Relaxed crystal structures

LaNi4Ir (Cmmm), relaxed in r2SCAN:
{"group": "Cmmm", "cell": {"a": 4.965, "b": 8.919, "c": 3.986}, "sites": [["La", "2a", 0, 0, 0], ["Ni", "4i", 0, 0.3251, 0], ["Ni", "4f", 0.25, 0.25, 0.5], ["Ir", "2c", 0.5, 0, 0.5]]}

Ni6IrIn (Fm-3m), relaxed in r2SCAN:
{"group": "Fm-3m", "cell": {"a": 7.277}, "sites": [["In", "4a", 0, 0, 0], ["Ir", "4b", 0.5, 0.5, 0.5], ["Ni", "24d", 0, 0.25, 0.25]]}

Ni6IrPd (Fm-3m), relaxed in r2SCAN:
{"group": "Fm-3m", "cell": {"a": 7.215}, "sites": [["Pd", "4a", 0, 0, 0], ["Ir", "4b", 0.5, 0.5, 0.5], ["Ni", "24d", 0, 0.25, 0.25]]}

NiIrPd6 (Fm-3m), relaxed in r2SCAN:
{"group": "Fm-3m", "cell": {"a": 7.722}, "sites": [["Ni", "4a", 0, 0, 0], ["Ir", "4b", 0.5, 0.5, 0.5], ["Pd", "24d", 0, 0.25, 0.25]]}

Zr2Co3Ir (R-3m), relaxed in r2SCAN:
{"group": "R-3m", "cell": {"a": 4.829, "c": 13.252}, "sites": [["Zr", "6c", 0, 0, 0.3851], ["Ir", "3a", 0, 0, 0], ["Co", "9d", 0.5, 0, 0.5]]}

Sc2FeIr (Fm-3m), relaxed in r2SCAN:
{"group": "Fm-3m", "cell": {"a": 6.433}, "sites": [["Fe", "4a", 0, 0, 0], ["Ir", "4b", 0.5, 0.5, 0.5], ["Sc", "8c", 0.25, 0.25, 0.25]]}

Ni2IrPd7 (P4/mmm), relaxed in r2SCAN:
{"group": "P4/mmm", "cell": {"a": 2.727, "c": 18.875}, "sites": [["Ir", "1a", 0, 0, 0], ["Ni", "2h", 0.5, 0.5, 0.0886], ["Pd", "2g", 0, 0, 0.1808], ["Pd", "2h", 0.5, 0.5, 0.2883], ["Pd", "2g", 0, 0, 0.3946], ["Pd", "1d", 0.5, 0.5, 0.5]]}

CoIrPd8 (Cmmm), relaxed in r2SCAN:
{"group": "Cmmm", "cell": {"a": 3.858, "b": 19.576, "c": 3.848}, "sites": [["Co", "2a", 0, 0, 0], ["Ir", "2c", 0.5, 0, 0.5], ["Pd", "4j", 0, 0.0947, 0.5], ["Pd", "4i", 0, 0.4052, 0], ["Pd", "4i", 0, 0.1989, 0], ["Pd", "4j", 0, 0.3021, 0.5]]}

Co2IrPd7 (P4/mmm), relaxed in r2SCAN:
{"group": "P4/mmm", "cell": {"a": 2.728, "c": 19.097}, "sites": [["Ir", "1a", 0, 0, 0], ["Co", "2h", 0.5, 0.5, 0.0917], ["Pd", "2g", 0, 0, 0.184], ["Pd", "2h", 0.5, 0.5, 0.2907], ["Pd", "2g", 0, 0, 0.3957], ["Pd", "1d", 0.5, 0.5, 0.5]]}

Co2IrPd6 (P-3m1), relaxed in r2SCAN:
{"group": "P-3m1", "cell": {"a": 2.713, "c": 19.847}, "sites": [["Ir", "1a", 0, 0, 0], ["Co", "2d", "1/3", "2/3", 0.1046], ["Pd", "2d", "2/3", "1/3", 0.2083], ["Pd", "2c", 0, 0, 0.3256], ["Pd", "2d", "1/3", "2/3", 0.442]]}

Co2IrPd5Pt2 (P4/mmm), relaxed in r2SCAN:
{"group": "P4/mmm", "cell": {"a": 2.731, "c": 19.145}, "sites": [["Ir", "1a", 0, 0, 0], ["Co", "2h", 0.5, 0.5, 0.0913], ["Pd", "2g", 0, 0, 0.1839], ["Pt", "2h", 0.5, 0.5, 0.2912], ["Pd", "2g", 0, 0, 0.3959], ["Pd", "1d", 0.5, 0.5, 0.5]]}

Co2IrPd6Pt (P4/mmm), relaxed in r2SCAN:
{"group": "P4/mmm", "cell": {"a": 3.859, "c": 19.108}, "sites": [["Ir", "2f", 0, 0.5, 0], ["Co", "2g", 0, 0, 0.0914], ["Co", "2h", 0.5, 0.5, 0.0916], ["Pd", "4i", 0, 0.5, 0.1842], ["Pt", "2g", 0, 0, 0.2914], ["Pd", "2h", 0.5, 0.5, 0.2904], ["Pd", "4i", 0, 0.5, 0.3956], ["Pd", "1b", 0, 0, 0.5], ["Pd", "1d", 0.5, 0.5, 0.5]]}

Co2IrPd6Pt (P4/nmm), relaxed in r2SCAN:
{"group": "P4/nmm", "origin": 2, "cell": {"a": 2.721, "c": 38.297}, "sites": [["Ir", "2c", 0.25, 0.25, 0.0253], ["Co", "2c", 0.25, 0.25, 0.9302], ["Pt", "2c", 0.25, 0.25, 0.1178], ["Co", "2c", 0.25, 0.25, 0.8347], ["Pd", "2c", 0.25, 0.25, 0.2114], ["Pd", "2c", 0.25, 0.25, 0.7353], ["Pd", "2c", 0.25, 0.25, 0.3173], ["Pd", "2c", 0.25, 0.25, 0.6306], ["Pd", "2c", 0.25, 0.25, 0.4216], ["Pd", "2c", 0.25, 0.25, 0.5262]]}
